Relaxed surfaces of MnFe3Al (P21/c)

Miller indices refer to the conventional cell with roughly a = 4.7 Å, b = 8.2 Å, c = 7.0 Å, beta = 119.0°. A slab's termination, or an adsorbate's site, needn't be the most stable one. Unless it was free, the lattice is the bulk crystal's, which may come from another functional.

A (010) slab (8 Al, 24 Fe and 8 Mn atoms, net moment 89.3 μB), relaxed in r2SCAN:
40
Lattice="4.8042 0 0 1.3949 6.2806 0 0 0 29.1179" pbc="T T F"
Al 1.804 0.358 7.093
Mn 5.732 5.344 7.166
Fe 3.953 1.754 7.294
Fe 3.444 4.115 7.375
Fe 1.4 2.805 7.464
Mn 0.515 0.95 9.341
Fe 2.798 2.21 9.329
Fe 4.845 3.486 9.259
Fe 2.192 4.657 9.35
Al 4.441 5.952 9.461
Al 1.344 2.824 11.307
Fe 3.924 1.507 11.433
Mn 3.598 4.087 11.418
Fe 1.753 0.34 11.529
Fe 5.875 5.363 11.466
Fe 4.416 5.901 13.411
Fe 0.296 0.863 13.484
Mn 2.569 2.149 13.53
Fe 2.26 4.727 13.52
Al 4.832 3.413 13.634
Al 1.732 0.272 15.484
Fe 3.965 1.587 15.598
Fe 3.395 4.003 15.633
Mn 5.668 5.289 15.588
Fe 1.316 2.76 15.706
Fe 4.852 3.48 17.588
Mn 0.499 0.947 17.7
Fe 2.775 2.223 17.651
Fe 2.219 4.648 17.685
Al 4.444 5.965 17.811
Al 1.341 2.812 19.657
Fe 3.897 1.517 19.768
Mn 3.615 4.091 19.776
Fe 5.897 5.35 19.789
Fe 1.746 0.345 19.859
Fe 0.345 0.975 21.743
Fe 4.5 5.946 21.654
Fe 2.248 4.895 21.824
Mn 2.633 2.204 21.952
Al 4.903 3.498 22.024

A (010) slab (8 Al, 24 Fe and 8 Mn atoms, net moment 88.8 μB), relaxed in r2SCAN:
40
Lattice="4.8042 0 0 1.3949 6.2806 0 0 0 29.0886" pbc="T T F"
Mn 2.575 2.202 7.206
Fe 4.439 5.942 7.202
Fe 0.316 0.9 7.276
Al 4.876 3.475 7.338
Fe 2.29 4.835 7.353
Al 1.754 0.318 9.266
Fe 3.986 1.622 9.316
Mn 5.693 5.342 9.327
Fe 1.349 2.802 9.447
Fe 3.426 4.062 9.36
Fe 4.869 3.502 11.309
Mn 0.509 0.977 11.441
Fe 2.79 2.251 11.374
Fe 2.222 4.686 11.425
Al 4.459 5.982 11.548
Al 1.356 2.847 13.379
Fe 3.922 1.538 13.5
Mn 3.619 4.109 13.487
Fe 5.893 5.393 13.537
Fe 1.766 0.359 13.608
Fe 4.433 5.921 15.481
Fe 0.306 0.887 15.551
Mn 2.58 2.171 15.601
Fe 2.277 4.742 15.589
Al 4.843 3.434 15.709
Al 1.74 0.298 17.541
Mn 5.69 5.303 17.647
Fe 3.977 1.595 17.664
Fe 3.409 4.029 17.715
Fe 1.33 2.778 17.78
Fe 4.85 3.479 19.642
Fe 2.773 2.219 19.729
Mn 0.506 0.939 19.761
Fe 2.213 4.658 19.772
Al 4.445 5.962 19.823
Fe 3.91 1.445 21.735
Al 1.324 2.806 21.751
Fe 5.883 5.38 21.813
Fe 1.76 0.339 21.887
Mn 3.624 4.078 21.883

A (12-3) slab (20 Al, 60 Fe and 20 Mn atoms, net moment 226.9 μB), relaxed in r2SCAN:
100
Lattice="10.5348 0 0 -5.2013 11.5527 0 0 0 22.717" pbc="T T F"
Al 6.096 0.845 7.127
Mn 5.151 3.3 7.122
Mn 1.205 6.288 7.078
Mn -3.724 11.268 7.111
Al 0.371 2.07 7.164
Mn 8.054 2.623 7.158
Al 7.102 5.097 7.244
Fe 4.882 9.565 7.166
Fe -0.992 10.757 7.166
Fe 9.131 0.226 7.286
Fe 3.32 1.485 7.289
Al 2.352 3.891 7.264
Fe -0.635 4.454 7.336
Fe 4.138 5.729 7.29
Fe -1.534 6.788 7.29
Fe 5.945 7.393 7.321
Fe 0.103 8.603 7.33
Fe 2.08 10.118 7.296
Fe 3.19 7.928 7.373
Fe -2.635 8.962 7.402
Fe 0.75 4.289 9.229
Fe 5.52 5.299 9.209
Fe 2.704 5.884 9.229
Mn 0.541 10.574 9.239
Fe -0.022 0.179 9.275
Al 7.709 0.734 9.341
Fe 4.727 1.418 9.264
Mn 1.88 1.93 9.282
Fe -0.969 2.461 9.283
Fe 6.582 3.064 9.252
Fe 3.791 3.653 9.338
Fe -2.012 4.647 9.311
Fe -0.281 6.481 9.261
Mn -3.083 7.019 9.303
Al 1.573 8.206 9.317
Fe -1.208 8.75 9.341
Al 6.276 9.331 9.294
Mn 3.544 9.912 9.335
Al -2.225 11.142 9.34
Fe 4.547 7.506 9.361
Fe 1.392 0.004 11.32
Fe 6.138 0.981 11.292
Fe 3.34 1.568 11.343
Fe 0.302 2.167 11.283
Mn 8.047 2.705 11.333
Fe 5.179 3.202 11.319
Al 2.158 3.872 11.253
Fe -0.598 4.469 11.3
Al 6.924 5.039 11.281
Mn 1.213 6.296 11.342
Fe 9.163 0.34 11.397
Mn 4.14 5.601 11.375
Al -1.571 6.857 11.436
Fe 5.952 7.427 11.417
Fe 0.174 8.694 11.398
Mn -2.694 9.191 11.384
Fe 5.052 9.729 11.434
Fe 2.013 10.328 11.374
Fe -0.784 10.915 11.425
Al 3.196 8.024 11.464
Fe 0.042 0.164 13.443
Al 7.578 0.754 13.377
Mn 1.81 1.984 13.382
Al -0.922 2.565 13.423
Fe 6.562 3.146 13.376
Al 3.781 3.691 13.4
Fe 0.806 4.39 13.356
Mn -2.099 4.878 13.414
Fe -3.169 7.249 13.406
Fe 1.563 8.243 13.379
Fe -4.213 9.435 13.434
Mn 3.474 9.966 13.435
Al -2.355 11.162 13.376
Mn 4.812 1.323 13.478
Fe 5.634 5.415 13.456
Fe 2.65 6.013 13.488
Fe -0.166 6.597 13.508
Fe 4.603 7.607 13.488
Fe -1.228 8.832 13.465
Fe 0.627 10.478 13.453
Fe 7.989 2.935 15.315
Fe 2.163 3.968 15.344
Fe 1.424 0.117 15.431
Fe 3.274 1.779 15.421
Fe 5.251 3.293 15.387
Fe -0.592 4.503 15.396
Fe 6.888 5.108 15.427
Fe 1.216 6.167 15.427
Fe 5.989 7.442 15.381
Fe 2.034 10.411 15.428
Al -1.749 6.799 15.473
Al 3.002 8.005 15.453
Mn 9.077 0.628 15.606
Fe 6.345 1.139 15.551
Fe 0.471 2.331 15.551
Mn 4.149 5.608 15.639
Mn 0.203 8.597 15.595
Mn -2.701 9.273 15.559
Al 4.983 9.826 15.554
Al -0.743 11.051 15.59

A (011) slab (12 Al, 36 Fe and 12 Mn atoms, net moment 134.9 μB), relaxed in r2SCAN:
60
Lattice="4.8042 0 0 1.3949 10.442 0 0 0 29.0496" pbc="T T F"
Mn 2.129 2.996 7.131
Al 3.049 5.565 7.562
Fe 3.821 8.552 7.788
Al 3.407 0.697 7.944
Fe 4.49 3.563 8.252
Mn 5.375 6.403 8.314
Fe 1.39 9.106 8.624
Fe 0.896 1.46 8.822
Fe 1.728 4.276 9.277
Fe 2.812 7.193 9.425
Fe 3.451 9.89 9.677
Fe 3.004 2.339 9.789
Fe 3.959 5.064 10.119
Fe 4.907 8.007 10.328
Mn 4.321 0.269 10.618
Fe 5.092 3.021 10.836
Al 1.378 5.98 11.105
Fe 2.219 8.636 11.369
Al 1.764 1.102 11.576
Mn 2.569 3.781 11.883
Mn 3.63 6.661 12.147
Al 4.461 9.325 12.462
Fe 3.978 1.796 12.685
Al 4.838 4.467 12.949
Fe 1.092 7.385 13.212
Mn 1.911 10.174 13.43
Fe 1.33 2.422 13.677
Fe 2.273 5.357 13.921
Fe 3.167 8.078 14.245
Fe 2.792 0.541 14.415
Fe 3.407 3.237 14.634
Fe 4.427 6.142 14.805
Fe 5.321 8.862 15.129
Fe 4.869 1.356 15.373
Mn 0.878 4.045 15.619
Fe 1.697 6.835 15.837
Al 2.756 9.753 16.1
Fe 2.221 1.982 16.365
Al 3.133 4.895 16.588
Mn 3.963 7.559 16.902
Mn 5.025 10.438 17.167
Al 4.435 2.676 17.474
Fe 5.375 5.584 17.68
Al 1.412 8.24 17.944
Fe 1.107 0.756 18.213
Mn 1.878 3.508 18.432
Fe 2.687 6.212 18.722
Fe 3.635 9.156 18.931
Fe 3.195 1.438 19.26
Fe 4.143 4.329 19.373
Fe 4.782 7.026 19.625
Fe 5.866 9.943 19.772
Fe 0.499 2.317 20.228
Fe 1.4 5.113 20.425
Mn 2.219 7.816 20.735
Fe 1.709 0.215 20.798
Al 2.792 3.08 21.106
Fe 3.773 5.667 21.262
Al 4.545 8.654 21.488
Mn 4.07 0.781 21.918

A (22-1) slab (20 Al, 60 Fe and 20 Mn atoms, net moment 228.4 μB), relaxed in r2SCAN:
100
Lattice="9.6266 0 0 -1.0053 12.6819 0 0 0 22.8184" pbc="T T F"
Fe 7.346 4.951 7.149
Mn 0.017 6.854 7.095
Mn 7.085 9.953 7.076
Fe 2.902 1.222 7.224
Al 5.033 3.061 7.206
Mn 4.713 8.125 7.184
Al -0.447 11.987 7.186
Al 2.545 6.157 7.305
Fe 2.219 8.676 7.252
Fe 4.621 10.812 7.347
Mn 2.087 11.263 7.29
Fe 6.677 12.5 7.318
Fe 0.531 1.83 7.351
Al 7.658 2.37 7.36
Fe 0.177 4.227 7.369
Fe 4.987 5.544 7.446
Fe 7.187 7.355 7.434
Fe 5.373 0.553 7.481
Fe 2.581 3.64 7.474
Fe -0.054 9.467 7.468
Mn 8.954 0.79 9.309
Mn 6.344 3.964 9.277
Fe 3.852 4.633 9.318
Al 8.452 5.848 9.259
Fe 6.004 6.521 9.317
Fe 1.229 7.826 9.263
Fe 8.473 8.408 9.255
Al 3.357 9.662 9.306
Fe 8.153 10.88 9.346
Fe 5.75 11.586 9.268
Al 1.876 0.177 9.414
Fe 6.479 1.38 9.437
Mn 3.992 2.04 9.369
Fe 1.5 2.669 9.367
Fe 8.843 3.359 9.396
Mn 1.368 5.226 9.405
Fe 3.619 7.134 9.43
Al 6.02 9.042 9.369
Fe 3.32 12.182 9.393
Fe 0.921 10.3 9.482
Fe 7.749 2.387 11.324
Fe 5.013 5.537 11.291
Fe 5.298 0.465 11.375
Fe 0.5 1.762 11.4
Al 5.287 2.995 11.433
Al 2.638 3.633 11.386
Fe 7.426 4.865 11.419
Fe 2.628 6.162 11.443
Al 0.183 6.801 11.418
Mn 7.265 7.454 11.351
Fe 4.769 8.012 11.417
Mn 2.284 8.704 11.442
Fe -0.227 9.289 11.394
Fe 7.146 10.02 11.425
Mn 4.636 10.605 11.376
Fe 2.151 11.298 11.401
Al 6.737 12.508 11.4
Fe 2.912 1.091 11.527
Fe 0.177 4.241 11.494
Mn -0.345 11.855 11.467
Fe 5.999 9.009 13.336
Mn 6.557 1.402 13.413
Fe 8.709 3.269 13.423
Mn 3.933 4.588 13.449
Fe 1.446 5.247 13.381
Al 6.049 6.45 13.405
Fe 3.599 7.127 13.426
Al 0.899 10.267 13.449
Fe 3.301 12.176 13.388
Fe 1.921 0.107 13.501
Fe 4.073 1.995 13.501
Mn 1.581 2.663 13.541
Fe 6.425 3.959 13.452
Mn 8.598 5.837 13.51
Fe 8.394 8.429 13.473
Al 3.563 9.647 13.513
Al 9.1 0.779 13.56
Fe 1.17 7.723 13.551
Fe 8.074 10.901 13.563
Fe 5.69 11.483 13.555
Fe 5.344 2.987 15.344
Fe 2.552 6.074 15.337
Fe 2.939 1.084 15.372
Fe 7.748 2.4 15.45
Fe 6.974 9.843 15.35
Fe -0.267 11.954 15.385
Al 5.38 0.471 15.513
Al 0.267 4.258 15.459
Fe 7.394 4.797 15.467
Fe 0.243 6.809 15.5
Mn 4.832 8.046 15.528
Fe 2.299 8.497 15.471
Al 2.892 3.567 15.612
Fe 5.023 5.405 15.594
Al 7.366 7.323 15.633
Fe 4.701 10.634 15.567
Mn 2.207 11.185 15.635
Fe 0.579 1.677 15.67
Mn -0.165 9.356 15.742
Mn 6.902 12.456 15.723

A (102) slab (20 Al, 60 Fe and 20 Mn atoms, net moment 226.2 μB), relaxed in r2SCAN:
100
Lattice="8.3421 0 0 0 14.4536 0 0 0 22.8623" pbc="T T F"
Mn 5.216 7.199 7.124
Mn 7.297 14.425 7.124
Fe 7.385 2.786 7.225
Mn 3.071 2.938 7.232
Fe 5.129 10.013 7.225
Mn 1.1 10.165 7.232
Fe 1.025 1.429 7.258
Al 5.343 4.342 7.269
Fe 0.911 4.368 7.328
Al 3.023 5.778 7.282
Fe 7.412 5.862 7.267
Fe 3.146 8.655 7.258
Fe 3.26 11.595 7.328
Al 7.17 11.569 7.269
Al 1.148 13.005 7.282
Fe 5.101 13.089 7.267
Fe 3.161 0.078 7.436
Fe 5.207 1.45 7.366
Fe 1.01 7.304 7.436
Fe 7.306 8.676 7.366
Al 7.176 1.417 9.346
Fe 5.122 2.886 9.314
Mn 7.28 4.279 9.274
Fe 1.052 5.747 9.304
Fe 7.342 7.118 9.257
Al 5.337 8.644 9.346
Fe 7.392 10.113 9.314
Mn 5.234 11.505 9.274
Fe 3.119 12.974 9.304
Fe 5.171 14.344 9.257
Mn 1.06 0.058 9.391
Fe 3.217 1.462 9.379
Al 1.139 2.891 9.385
Fe 3.164 4.408 9.445
Fe 5.214 5.8 9.401
Mn 3.111 7.285 9.391
Fe 0.954 8.688 9.379
Al 3.032 10.118 9.385
Fe 1.007 11.635 9.445
Fe 7.299 13.026 9.401
Fe 5.176 4.226 11.325
Fe 7.337 11.453 11.325
Mn 5.232 1.38 11.375
Fe 3.123 2.863 11.387
Al 7.185 5.758 11.424
Al 1.157 7.223 11.439
Fe 5.115 7.211 11.404
Mn 7.281 8.607 11.375
Fe 1.048 10.09 11.387
Al 5.328 12.985 11.424
Al 3.014 14.449 11.439
Fe 7.398 14.438 11.404
Fe 1.005 1.528 11.538
Fe 7.294 2.891 11.475
Mn 1.061 4.374 11.488
Fe 3.227 5.77 11.458
Fe 3.166 8.754 11.538
Fe 5.22 10.118 11.475
Mn 3.11 11.601 11.488
Fe 0.944 12.996 11.458
Fe 7.335 1.346 13.417
Fe 5.178 8.573 13.417
Fe 0.95 2.868 13.548
Al 5.31 2.863 13.477
Al 3.005 4.337 13.517
Fe 7.388 4.292 13.483
Mn 5.231 5.696 13.472
Fe 3.128 7.181 13.461
Fe 3.221 10.094 13.548
Al 7.203 10.09 13.477
Fe 5.125 11.519 13.483
Al 1.166 11.563 13.517
Mn 7.282 12.923 13.472
Fe 1.043 14.408 13.461
Fe 5.223 0.007 13.558
Mn 3.108 1.475 13.588
Fe 1 5.863 13.605
Fe 7.29 7.234 13.558
Mn 1.063 8.702 13.588
Fe 3.171 13.09 13.605
Fe 7.332 5.676 15.426
Fe 5.181 12.903 15.426
Fe 5.082 1.386 15.535
Fe 1.036 4.304 15.496
Fe 7.431 8.613 15.535
Fe 3.135 11.531 15.496
Al 1.172 1.412 15.593
Mn 7.243 2.816 15.631
Fe 3.214 2.968 15.637
Fe 5.197 4.325 15.605
Fe 0.93 7.119 15.596
Al 5.319 7.203 15.58
Al 2.999 8.639 15.593
Mn 5.271 10.043 15.631
Fe 0.958 10.195 15.637
Fe 7.317 11.552 15.605
Fe 3.241 14.345 15.596
Al 7.194 14.429 15.58
Mn 3.126 5.782 15.739
Mn 1.045 13.009 15.739

A (021) slab (12 Al, 36 Fe and 12 Mn atoms, net moment 137.2 μB), relaxed in r2SCAN with the first 24 atoms held:
60
Lattice="4.8042 0 0 -2.0144 15.0789 0 0 0 26.0189" pbc="T T F"
Fe -0.375 6.717 11.177
Al 2.752 10.559 11.207
Fe 1.329 2.831 11.352
Al 1.047 14.196 11.407
Fe 1.701 7.714 11.93
Mn 0.521 0.226 12.018
Fe 3.406 3.912 11.979
Mn 0.211 11.553 11.992
Fe 2.793 1.32 12.691
Mn 0.874 5.006 12.651
Mn -0.83 8.758 12.678
Fe 2.483 12.597 12.74
Fe 0.066 2.401 13.318
Al 3.138 6.115 13.263
Al 1.433 9.752 13.462
Fe -0.244 13.594 13.493
Fe 2.225 3.32 14.055
Fe 0.565 7.144 14.089
Fe -1.14 10.913 14.09
Fe 1.915 14.63 14.054
Al 1.357 0.712 14.682
Fe 1.02 11.949 14.652
Fe 2.724 8.063 14.826
Al -0.348 4.349 14.881
Fe 0.351 11.715 7.325
Fe 2.752 12.532 7.914
Al -0.378 8.98 7.984
Mn 1.949 9.989 8.446
Mn 3.497 6.373 8.46
Fe -0.013 13.715 8.594
Mn 2.31 14.84 9.097
Mn 2.49 3.574 9.169
Fe 1.068 7.352 9.286
Fe -0.643 11.1 9.274
Al 1.784 0.937 9.787
Fe 1.454 12.209 9.835
Al 0.044 4.546 9.955
Fe 3.138 8.352 10.04
Fe 4.007 1.96 10.609
Fe 2.264 5.679 10.608
Fe 0.551 9.366 10.593
Fe -1.208 13.148 10.589
Fe -0.005 9.138 15.444
Mn 3.632 1.713 15.459
Mn 1.893 5.458 15.453
Fe 3.071 12.921 15.46
Fe -0.63 6.514 16.103
Fe 1.098 2.766 16.203
Mn 2.235 10.248 16.227
Mn 0.557 13.928 16.261
Al -0.238 11.285 16.687
Fe 1.432 7.614 16.816
Fe 3.215 3.812 16.9
Al -1.941 15.06 16.989
Fe -1.008 8.404 17.445
Fe 2.299 1.234 17.549
Fe 0.517 4.912 17.557
Fe -0.278 2.299 18.109
Al 2.824 5.923 18.11
Fe 1.982 3.304 18.752

A (11-2) slab (16 Al, 48 Fe and 16 Mn atoms, net moment 181.1 μB), relaxed in r2SCAN with the first 30 atoms held:
80
Lattice="8.8246 0 0 -3.3748 9.0156 0 0 0 26.6498" pbc="T T F"
Mn 3.353 4.72 11.008
Fe 5.256 6.934 11.142
Al 1.946 0.173 11.378
Fe 3.855 2.243 11.509
Al 5.841 4.541 11.718
Mn -1.059 6.62 11.787
Mn 1.059 8.818 12.009
Al 6.358 1.881 12.079
Fe -0.48 4.179 12.288
Al 1.429 6.25 12.418
Fe 3.569 8.504 12.654
Mn 0.022 1.702 12.788
Fe 1.872 3.811 12.907
Fe 3.932 6.108 13.078
Fe -2.909 8.206 13.182
Fe 2.532 1.473 13.467
Fe 4.218 3.653 13.492
Fe 6.284 5.935 13.778
Fe -0.557 8.034 13.882
Fe 4.878 1.314 14.053
Mn 6.728 3.423 14.172
Fe -0.194 5.637 14.306
Al 1.946 7.891 14.542
Fe 7.23 0.946 14.672
Al 0.392 3.245 14.881
Mn 2.316 5.324 14.951
Al 0.908 0.584 15.242
Mn 4.434 7.521 15.173
Fe 2.894 2.882 15.451
Al 4.804 4.953 15.582
Fe 4.525 4.253 7.299
Fe 6.199 6.124 7.274
Fe -0.343 8.682 7.538
Fe 4.751 1.634 7.638
Fe 6.891 3.914 7.758
Mn -0.038 6.06 7.759
Fe 1.891 8.279 8.081
Al 7.309 1.444 8.194
Fe 0.459 3.598 8.458
Al 2.533 5.771 8.478
Mn 4.459 7.879 8.512
Mn 1.045 1.07 8.744
Al 2.952 3.122 8.909
Fe 4.995 5.487 9.206
Al -1.9 7.546 9.271
Fe 3.541 0.785 9.556
Mn 5.446 3.002 9.614
Fe -1.472 5.118 9.748
Fe 0.566 7.402 9.908
Fe 5.905 0.494 10.046
Fe -0.875 2.765 10.298
Fe 0.864 4.963 10.332
Fe 2.929 7.221 10.57
Fe 8.274 0.296 10.674
Fe 1.48 2.598 10.857
Fe -1.888 7.222 15.867
Mn 3.381 0.386 15.953
Fe 5.262 2.519 16.1
Fe -1.524 4.819 16.278
Fe 0.459 6.894 16.352
Fe 5.88 0.167 16.621
Fe 7.619 2.362 16.64
Fe 0.85 4.627 16.912
Fe 2.831 6.724 17.046
Fe 8.218 -0.001 17.185
Mn 1.279 2.135 17.311
Fe 3.226 4.282 17.412
Al 5.304 6.617 17.766
Fe -1.643 8.743 17.868
Al 3.752 1.891 18.066
Mn 5.705 4.041 18.206
Mn -1.05 6.224 18.403
Al 0.91 8.293 18.433
Fe 6.365 1.498 18.521
Al -0.552 3.633 18.749
Fe 1.489 5.844 18.88
Fe -0.12 1.125 19.127
Mn 3.465 8.019 19.193
Fe 2.007 3.502 19.266
Fe 3.715 5.4 19.414

A (120) slab (16 Al, 48 Fe and 16 Mn atoms, net moment 182.1 μB), relaxed in r2SCAN with the first 30 atoms held:
80
Lattice="7.1462 0 0 -2.5623 11.8701 0 0 0 26.2706" pbc="T T F"
Al 5.287 5.565 11.023
Fe 1.769 2.223 11.223
Fe 4.096 8.108 11.272
Fe 0.524 4.821 11.442
Al 2.87 10.871 11.644
Fe -0.652 7.663 11.754
Mn 4.181 1.531 11.885
Mn 2.965 4.332 12.095
Fe -1.911 10.069 12.226
Al 1.713 6.862 12.336
Fe 6.622 1.042 12.539
Fe 0.488 9.624 12.708
Fe 5.377 3.64 12.757
Al 1.86 0.298 12.958
Fe 4.097 6.434 13.075
Fe 0.629 3.152 13.196
Mn 2.9 8.954 13.392
Mn -0.608 5.775 13.556
Fe 1.663 11.577 13.752
Fe 5.341 8.295 13.873
Al 2.995 2.561 13.99
Fe 1.804 5.105 14.239
Fe 4.061 11.089 14.191
Fe 5.378 1.817 14.409
Al 0.578 7.867 14.611
Fe 4.202 4.66 14.722
Mn -0.673 10.397 14.853
Mn 0.673 1.328 15.062
Fe 2.944 7.066 15.193
Al -0.578 3.859 15.303
Fe 3.889 0.496 7.242
Mn 2.801 3.083 7.418
Mn 3.851 11.792 7.629
Fe 1.538 5.814 7.864
Fe 5.238 2.343 7.986
Al 0.466 8.553 8.135
Fe 3.869 5.291 8.29
Fe -0.662 11.069 8.352
Al 0.555 1.985 8.633
Fe 2.812 7.739 8.552
Mn -0.699 4.551 8.795
Fe 1.705 10.629 8.834
Mn 5.326 7.365 9.044
Fe 2.901 1.214 9.272
Al 4.067 9.826 9.37
Fe 1.737 4.074 9.539
Fe 5.319 0.769 9.76
Fe 0.508 6.639 9.816
Al 4.124 3.307 10.009
Fe -0.737 9.442 10.135
Fe 2.923 6.141 10.261
Mn 0.6 0.09 10.419
Mn 1.703 8.777 10.619
Fe 6.507 2.742 10.76
Fe 0.488 11.297 10.918
Fe 1.759 9.929 15.507
Fe 3.071 0.623 15.725
Fe 5.323 6.619 15.693
Al 4.138 9.167 15.922
Fe 1.814 3.429 16.016
Fe 5.485 0.129 16.166
Mn 0.596 5.957 16.326
Mn 4.263 2.76 16.514
Fe -0.626 8.58 16.682
Fe 3.06 5.3 16.827
Al -1.866 11.449 16.965
Fe 1.806 8.094 17.104
Fe 6.615 2.032 17.274
Fe 0.52 10.656 17.438
Fe 1.938 1.681 17.634
Al 5.415 4.829 17.601
Mn 4.124 7.399 17.929
Fe 0.697 4.07 18.038
Mn 2.985 10.217 18.105
Al 4.256 0.881 18.218
Fe -0.516 6.98 18.394
Fe 3.038 3.631 18.514
Fe -1.478 9.438 18.65
Al 1.83 6.189 18.793
Fe 0.85 8.83 19.079
